Relaxed structures: Pmc21 ScAlN2(100) [wurtzite (11-20)] on P63mc InN(10-10)

3 cells of ScAlN2(100) on 4 of InN(10-10), with [010] along [0001]; the film is strained by −3.2% and −4.3% in the plane and +4.3% along its normal. The learned potential PET-MAD placed the film on the substrate, for up to three pairs of terminations. DFT then relaxed up to 6 Å on each side of the interface, with the rest of the substrate held and the rest of the film rigid, and the same atoms of each slab alone.

The strained slab of Pmc21 ScAlN2(100) [wurtzite (11-20)] alone (36 Al, 72 N and 36 Sc atoms), relaxed in r2SCAN+rVV10:
144
Lattice="0 5.723 0 -14.1617 0 0 0 0 33.6" pbc="T T F"
N -13.85 2.53 7.252
N -9.13 2.529 7.253
N -4.411 2.53 7.253
N -11.49 4.345 7.251
N -6.771 4.345 7.252
N -2.05 4.345 7.251
Al -12.083 2.676 7.525
Al -7.362 2.676 7.526
Al -2.643 2.676 7.526
Al -9.722 4.198 7.525
Al -5.003 4.199 7.526
Al -0.283 4.198 7.525
Sc -9.545 1.569 8.989
Sc -4.825 1.569 8.99
Sc -0.103 1.569 8.989
Sc -11.905 5.305 8.988
Sc -7.185 5.305 8.989
Sc -2.464 5.305 8.989
N -11.699 1.67 9.066
N -6.978 1.67 9.067
N -2.258 1.67 9.066
N -14.06 5.205 9.065
N -9.339 5.205 9.066
N -4.619 5.205 9.066
N -13.906 2.581 10.741
N -9.186 2.581 10.741
N -4.465 2.581 10.741
N -11.547 4.294 10.74
N -6.826 4.294 10.741
N -2.106 4.294 10.74
Al -12.027 2.514 10.774
Al -7.306 2.514 10.775
Al -2.585 2.514 10.774
Al -9.667 4.361 10.774
Al -4.946 4.361 10.774
Al -0.226 4.361 10.774
Sc -9.544 1.605 12.483
Sc -4.824 1.605 12.483
Sc -0.103 1.605 12.483
N -11.725 1.653 12.484
N -7.005 1.653 12.484
N -2.284 1.653 12.484
N -14.086 5.223 12.482
N -9.366 5.223 12.482
N -4.645 5.223 12.482
Sc -11.906 5.271 12.483
Sc -7.185 5.271 12.483
Sc -2.465 5.271 12.483
Al -12.021 2.501 14.216
Al -7.3 2.501 14.216
Al -2.58 2.501 14.216
N -13.899 2.6 14.214
N -9.178 2.6 14.214
N -4.458 2.6 14.214
N -11.539 4.276 14.214
N -6.819 4.276 14.214
N -2.098 4.276 14.214
Al -9.661 4.376 14.214
Al -4.941 4.376 14.214
Al -0.22 4.376 14.214
Sc -9.544 1.605 15.946
Sc -4.824 1.605 15.946
Sc -0.103 1.605 15.946
N -11.725 1.653 15.947
N -7.005 1.653 15.947
N -2.284 1.653 15.947
N -14.086 5.223 15.946
N -9.366 5.223 15.946
N -4.645 5.223 15.946
Sc -11.906 5.271 15.946
Sc -7.185 5.271 15.946
Sc -2.465 5.271 15.946
Al -12.021 2.501 17.679
Al -7.3 2.501 17.679
Al -2.58 2.501 17.679
N -13.899 2.6 17.678
N -9.178 2.6 17.678
N -4.458 2.6 17.678
N -11.539 4.276 17.678
N -6.819 4.276 17.678
N -2.098 4.276 17.678
Al -9.661 4.376 17.677
Al -4.941 4.376 17.677
Al -0.22 4.376 17.677
Sc -9.544 1.605 19.41
Sc -4.824 1.605 19.41
Sc -0.103 1.605 19.41
N -11.725 1.653 19.41
N -7.005 1.653 19.41
N -2.284 1.653 19.41
N -14.086 5.223 19.409
N -9.366 5.223 19.409
N -4.645 5.223 19.409
Sc -11.906 5.271 19.409
Sc -7.185 5.271 19.409
Sc -2.465 5.271 19.409
Al -12.021 2.501 21.142
Al -7.3 2.501 21.142
Al -2.58 2.501 21.142
N -13.899 2.6 21.141
N -9.178 2.6 21.141
N -4.458 2.6 21.141
N -11.539 4.276 21.141
N -6.819 4.276 21.141
N -2.098 4.276 21.141
Al -9.661 4.376 21.14
Al -4.941 4.376 21.14
Al -0.22 4.376 21.14
Sc -9.534 1.603 22.869
Sc -4.813 1.603 22.869
Sc -0.093 1.603 22.869
N -11.719 1.653 22.856
N -6.999 1.653 22.856
N -2.278 1.653 22.856
N -14.079 5.222 22.855
N -9.359 5.222 22.855
N -4.638 5.222 22.855
Sc -11.895 5.272 22.87
Sc -7.174 5.272 22.87
Sc -2.454 5.272 22.87
Al -11.993 2.477 24.603
Al -7.273 2.477 24.603
Al -2.552 2.477 24.603
N -13.901 2.586 24.63
N -9.18 2.586 24.63
N -4.459 2.586 24.63
N -11.54 4.288 24.63
N -6.819 4.288 24.63
N -2.099 4.288 24.63
Al -9.633 4.398 24.603
Al -4.912 4.398 24.603
Al -0.192 4.398 24.603
N -11.691 1.577 26.245
N -6.97 1.577 26.245
N -2.25 1.577 26.245
N -14.051 5.295 26.246
N -9.33 5.295 26.246
N -4.61 5.295 26.246
Sc -9.483 1.589 26.349
Sc -4.762 1.589 26.349
Sc -0.042 1.589 26.349
Sc -11.843 5.284 26.35
Sc -7.123 5.284 26.35
Sc -2.402 5.284 26.35

The interface (36 Al, 64 In, 136 N and 36 Sc atoms), relaxed in r2SCAN+rVV10:
272
Lattice="0 5.723 0 -14.1617 0 0 0 0 57.6" pbc="T T F"
N -12.393 3.538 6.947
N -8.852 3.538 6.947
N -5.312 3.538 6.947
N -1.771 3.538 6.947
In -12.393 5.551 7.236
In -8.853 5.551 7.236
In -5.313 5.551 7.236
In -1.772 5.551 7.236
In -10.621 2.881 7.878
In -7.081 2.881 7.878
In -3.541 2.881 7.878
In 0 2.881 7.878
N -10.623 0.724 7.962
N -7.083 0.724 7.962
N -3.542 0.724 7.962
N -0.002 0.724 7.962
N -10.622 3.559 9.995
N -7.081 3.559 9.995
N -3.541 3.559 9.995
N -0.001 3.559 9.995
In -10.622 5.714 10.063
In -7.082 5.714 10.063
In -3.542 5.714 10.063
In -0.001 5.714 10.063
N -12.393 0.715 11.023
N -8.852 0.715 11.023
N -5.312 0.715 11.023
N -1.772 0.715 11.023
In -12.392 2.888 11.012
In -8.851 2.888 11.012
In -5.311 2.888 11.012
In -1.771 2.888 11.012
In -12.391 0.011 13.068
In -8.851 0.011 13.068
In -5.311 0.011 13.068
In -1.77 0.011 13.068
N -12.391 3.566 13.068
N -8.851 3.566 13.068
N -5.311 3.566 13.068
N -1.77 3.566 13.068
N -10.621 0.705 14.09
N -7.081 0.705 14.09
N -3.54 0.705 14.09
N 0 0.705 14.09
In -10.621 2.872 14.09
In -7.081 2.872 14.09
In -3.54 2.872 14.09
In 0 2.872 14.09
In -10.621 0.011 16.134
In -7.081 0.011 16.134
In -3.54 0.011 16.134
In 0 0.011 16.134
N -10.621 3.566 16.134
N -7.081 3.566 16.134
N -3.54 3.566 16.134
N 0 3.566 16.134
N -12.391 0.705 17.156
N -8.851 0.705 17.156
N -5.311 0.705 17.156
N -1.77 0.705 17.156
In -12.391 2.872 17.156
In -8.851 2.872 17.156
In -5.311 2.872 17.156
In -1.77 2.872 17.156
In -12.391 0.011 19.2
In -8.851 0.011 19.2
In -5.311 0.011 19.2
In -1.77 0.011 19.2
N -12.391 3.566 19.2
N -8.851 3.566 19.2
N -5.311 3.566 19.2
N -1.77 3.566 19.2
N -10.621 0.705 20.222
N -7.081 0.705 20.222
N -3.54 0.705 20.222
N 0 0.705 20.222
In -10.621 2.872 20.222
In -7.081 2.872 20.222
In -3.54 2.872 20.222
In 0 2.872 20.222
In -10.621 0.011 22.266
In -7.081 0.011 22.266
In -3.54 0.011 22.266
In 0 0.011 22.266
N -10.621 3.566 22.266
N -7.081 3.566 22.266
N -3.54 3.566 22.266
N 0 3.566 22.266
N -12.391 0.705 23.288
N -8.851 0.705 23.288
N -5.311 0.705 23.288
N -1.77 0.705 23.288
In -12.391 2.872 23.288
In -8.851 2.872 23.288
In -5.311 2.872 23.288
In -1.77 2.872 23.288
In -12.489 0.02 25.322
In -5.216 0.021 25.334
N -12.511 3.581 25.318
N -8.84 3.566 25.294
N -5.189 3.577 25.326
In -8.844 5.72 25.287
In -1.777 0.038 25.42
N -1.768 3.562 25.441
In -10.691 2.848 26.118
In -7.002 2.846 26.149
N -10.655 0.71 26.172
N -7.049 0.703 26.206
N -3.539 0.702 26.514
N -0.004 0.708 26.49
In -3.528 2.884 26.543
In -0.003 2.888 26.536
N -10.605 3.603 28.112
In -10.621 0.001 28.195
N -7.079 3.582 28.163
In -7.095 5.71 28.236
In -14.076 0.069 28.611
In -3.628 0.058 28.655
In -8.855 2.629 28.68
N -14.01 3.577 28.701
N -3.654 3.562 28.704
N -8.874 0.658 29.156
N -12.189 0.725 29.422
N -5.526 0.669 29.471
N -1.754 0.723 29.508
In -12.019 2.839 29.459
In -5.627 2.786 29.475
In -1.753 2.859 29.535
Sc -11.575 0.095 31.428
N -6.226 3.619 31.448
N -11.249 3.699 31.418
Sc -6.298 0.078 31.503
Sc -8.774 3.801 31.512
Sc -1.783 0.111 31.585
N -1.706 3.645 31.598
Sc -13.727 3.695 31.616
Sc -3.979 3.743 31.626
N -13.588 5.626 31.927
N -3.889 5.672 31.912
N -8.391 5.589 31.973
N -10.911 1.063 33.156
N -8.521 2.749 33.205
Al -11.413 2.847 33.23
Al -6.618 2.85 33.245
Al -9.021 0.956 33.294
N -6.095 1.097 33.287
N -13.296 2.726 33.294
Al -13.802 0.958 33.443
Al -4.236 0.979 33.42
N -1.505 1.098 33.367
N -3.81 2.78 33.355
Al -1.944 2.862 33.406
Sc -11.232 0.153 35.002
Sc -6.587 0.162 35.016
N -11.088 3.746 34.956
Sc -13.595 3.82 35.014
Sc -8.885 3.794 34.958
N -6.399 3.766 34.985
Sc -4.242 3.826 35.035
N -1.605 3.759 35.047
Sc -1.857 0.108 35.092
N -13.412 0.182 35.121
N -8.763 0.197 35.075
N -3.993 0.173 35.132
Al -13.759 1.069 36.761
Al -9.038 1.069 36.761
Al -4.318 1.069 36.761
N -10.916 1.169 36.76
N -6.195 1.169 36.76
N -1.475 1.169 36.76
N -13.277 2.845 36.76
N -8.556 2.845 36.76
N -3.836 2.845 36.76
Al -11.399 2.945 36.759
Al -6.678 2.945 36.759
Al -1.958 2.945 36.759
N -13.463 0.222 38.492
Sc -11.282 0.174 38.492
N -8.742 0.222 38.492
Sc -6.561 0.174 38.492
N -4.022 0.222 38.492
Sc -1.841 0.174 38.492
Sc -13.643 3.84 38.491
N -11.103 3.791 38.491
Sc -8.923 3.84 38.491
N -6.383 3.791 38.491
Sc -4.202 3.84 38.491
N -1.662 3.791 38.491
Al -13.759 1.069 40.224
Al -9.038 1.069 40.224
Al -4.318 1.069 40.224
N -10.916 1.169 40.223
N -6.195 1.169 40.223
N -1.475 1.169 40.223
N -13.277 2.845 40.223
N -8.556 2.845 40.223
N -3.836 2.845 40.223
Al -11.399 2.945 40.223
Al -6.678 2.945 40.223
Al -1.958 2.945 40.223
N -13.463 0.222 41.956
Sc -11.282 0.174 41.955
N -8.742 0.222 41.956
Sc -6.561 0.174 41.955
N -4.022 0.222 41.956
Sc -1.841 0.174 41.955
Sc -13.643 3.84 41.955
N -11.103 3.791 41.955
Sc -8.923 3.84 41.955
N -6.383 3.791 41.955
Sc -4.202 3.84 41.955
N -1.662 3.791 41.955
Al -13.759 1.069 43.688
Al -9.038 1.069 43.688
Al -4.318 1.069 43.688
N -10.916 1.169 43.687
N -6.195 1.169 43.687
N -1.475 1.169 43.687
N -13.277 2.845 43.686
N -8.556 2.845 43.686
N -3.836 2.845 43.686
Al -11.399 2.945 43.686
Al -6.678 2.945 43.686
Al -1.958 2.945 43.686
N -13.463 0.222 45.419
Sc -11.282 0.174 45.419
N -8.742 0.222 45.419
Sc -6.561 0.174 45.419
N -4.022 0.222 45.419
Sc -1.841 0.174 45.419
Sc -13.643 3.84 45.418
N -11.103 3.791 45.418
Sc -8.923 3.84 45.418
N -6.383 3.791 45.418
Sc -4.202 3.84 45.418
N -1.662 3.791 45.418
Al -13.761 1.082 47.122
Al -9.04 1.082 47.122
Al -4.32 1.082 47.122
Al -11.401 2.931 47.121
Al -6.681 2.931 47.121
Al -1.96 2.931 47.121
N -10.922 1.151 47.165
N -6.201 1.151 47.165
N -1.481 1.151 47.165
N -13.283 2.862 47.165
N -8.563 2.862 47.165
N -3.842 2.862 47.165
N -13.435 0.237 48.837
N -8.714 0.237 48.837
N -3.994 0.237 48.837
N -11.075 3.775 48.836
N -6.354 3.775 48.836
N -1.633 3.775 48.836
Sc -11.279 0.14 48.911
Sc -6.559 0.14 48.911
Sc -1.838 0.14 48.911
Sc -13.64 3.872 48.911
Sc -8.919 3.872 48.911
Sc -4.199 3.872 48.911
Al -13.822 1.253 50.355
Al -9.102 1.253 50.355
Al -4.381 1.253 50.355
Al -11.464 2.758 50.354
Al -6.743 2.758 50.354
Al -2.023 2.758 50.354
N -10.865 1.097 50.651
N -6.144 1.097 50.651
N -1.424 1.097 50.651
N -13.226 2.914 50.651
N -8.505 2.914 50.651
N -3.784 2.914 50.651

The strained slab of Pmc21 ScAlN2(100) [wurtzite (11-20)] alone (36 Al, 72 N and 36 Sc atoms), relaxed in r2SCAN+rVV10:
144
Lattice="0 5.723 0 -14.1617 0 0 0 0 33.6" pbc="T T F"
Sc -11.247 0.18 7.262
Sc -6.527 0.18 7.262
Sc -1.807 0.18 7.262
Sc -13.608 3.854 7.261
Sc -8.887 3.854 7.261
Sc -4.167 3.854 7.261
N -13.412 0.15 7.37
N -8.692 0.15 7.37
N -3.971 0.15 7.37
N -11.052 3.884 7.369
N -6.331 3.884 7.369
N -1.61 3.884 7.369
Al -13.74 1.061 9.007
Al -9.019 1.061 9.007
Al -4.299 1.061 9.007
N -10.915 1.169 8.975
N -6.195 1.169 8.975
N -1.474 1.169 8.975
N -13.275 2.866 8.974
N -8.555 2.865 8.975
N -3.834 2.865 8.974
Al -11.379 2.974 9.006
Al -6.659 2.974 9.006
Al -1.938 2.974 9.006
N -13.451 0.235 10.746
Sc -11.28 0.182 10.726
N -8.73 0.235 10.746
Sc -6.559 0.182 10.726
N -4.009 0.235 10.746
Sc -1.838 0.182 10.726
N -11.091 3.801 10.745
N -6.37 3.801 10.745
N -1.649 3.801 10.745
Sc -13.64 3.854 10.725
Sc -8.919 3.854 10.725
Sc -4.199 3.854 10.725
Al -13.761 1.081 12.46
Al -9.04 1.081 12.46
Al -4.32 1.081 12.46
N -10.918 1.181 12.459
N -6.197 1.181 12.459
N -1.477 1.181 12.459
N -13.279 2.856 12.459
N -8.559 2.856 12.459
N -3.838 2.856 12.459
Al -11.401 2.956 12.459
Al -6.681 2.956 12.459
Al -1.96 2.956 12.459
N -13.465 0.233 14.192
Sc -11.284 0.185 14.191
N -8.745 0.233 14.192
Sc -6.564 0.185 14.191
N -4.024 0.233 14.192
Sc -1.843 0.185 14.191
N -11.106 3.803 14.191
N -6.385 3.803 14.191
N -1.665 3.803 14.191
Sc -13.646 3.851 14.191
Sc -8.925 3.851 14.191
Sc -4.204 3.851 14.191
Al -13.761 1.081 15.924
Al -9.04 1.081 15.924
Al -4.32 1.081 15.924
N -10.918 1.181 15.923
N -6.197 1.181 15.923
N -1.477 1.181 15.923
N -13.279 2.856 15.922
N -8.559 2.856 15.922
N -3.838 2.856 15.922
Al -11.401 2.956 15.922
Al -6.681 2.956 15.922
Al -1.96 2.956 15.922
N -13.465 0.233 17.655
Sc -11.284 0.185 17.654
N -8.745 0.233 17.655
Sc -6.564 0.185 17.654
N -4.024 0.233 17.655
Sc -1.843 0.185 17.654
N -11.106 3.803 17.654
N -6.385 3.803 17.654
N -1.665 3.803 17.654
Sc -13.646 3.851 17.654
Sc -8.925 3.851 17.654
Sc -4.204 3.851 17.654
Al -13.761 1.081 19.387
Al -9.04 1.081 19.387
Al -4.32 1.081 19.387
N -10.918 1.181 19.386
N -6.197 1.181 19.386
N -1.477 1.181 19.386
N -13.279 2.856 19.386
N -8.559 2.856 19.386
N -3.838 2.856 19.386
Al -11.401 2.956 19.385
Al -6.681 2.956 19.385
Al -1.96 2.956 19.385
N -13.465 0.233 21.119
Sc -11.284 0.185 21.118
N -8.745 0.233 21.119
Sc -6.564 0.185 21.118
N -4.024 0.233 21.119
Sc -1.843 0.185 21.118
N -11.106 3.803 21.117
N -6.385 3.803 21.117
N -1.665 3.803 21.117
Sc -13.646 3.851 21.117
Sc -8.925 3.851 21.117
Sc -4.204 3.851 21.117
Al -13.763 1.093 22.821
Al -9.042 1.093 22.821
Al -4.322 1.093 22.821
Al -11.404 2.943 22.82
Al -6.683 2.943 22.82
Al -1.962 2.943 22.82
N -10.924 1.163 22.864
N -6.203 1.163 22.864
N -1.483 1.163 22.864
N -13.285 2.873 22.864
N -8.565 2.873 22.864
N -3.844 2.873 22.864
N -13.437 0.249 24.536
N -8.716 0.249 24.536
N -3.996 0.249 24.536
N -11.077 3.787 24.535
N -6.356 3.787 24.535
N -1.636 3.787 24.535
Sc -11.281 0.151 24.61
Sc -6.561 0.151 24.61
Sc -1.84 0.151 24.61
Sc -13.642 3.884 24.61
Sc -8.921 3.884 24.61
Sc -4.201 3.884 24.61
Al -13.824 1.264 26.054
Al -9.104 1.264 26.054
Al -4.383 1.264 26.054
Al -11.466 2.77 26.053
Al -6.745 2.77 26.053
Al -2.025 2.77 26.053
N -10.867 1.109 26.35
N -6.146 1.109 26.35
N -1.426 1.109 26.35
N -13.228 2.925 26.35
N -8.507 2.925 26.35
N -3.787 2.925 26.35
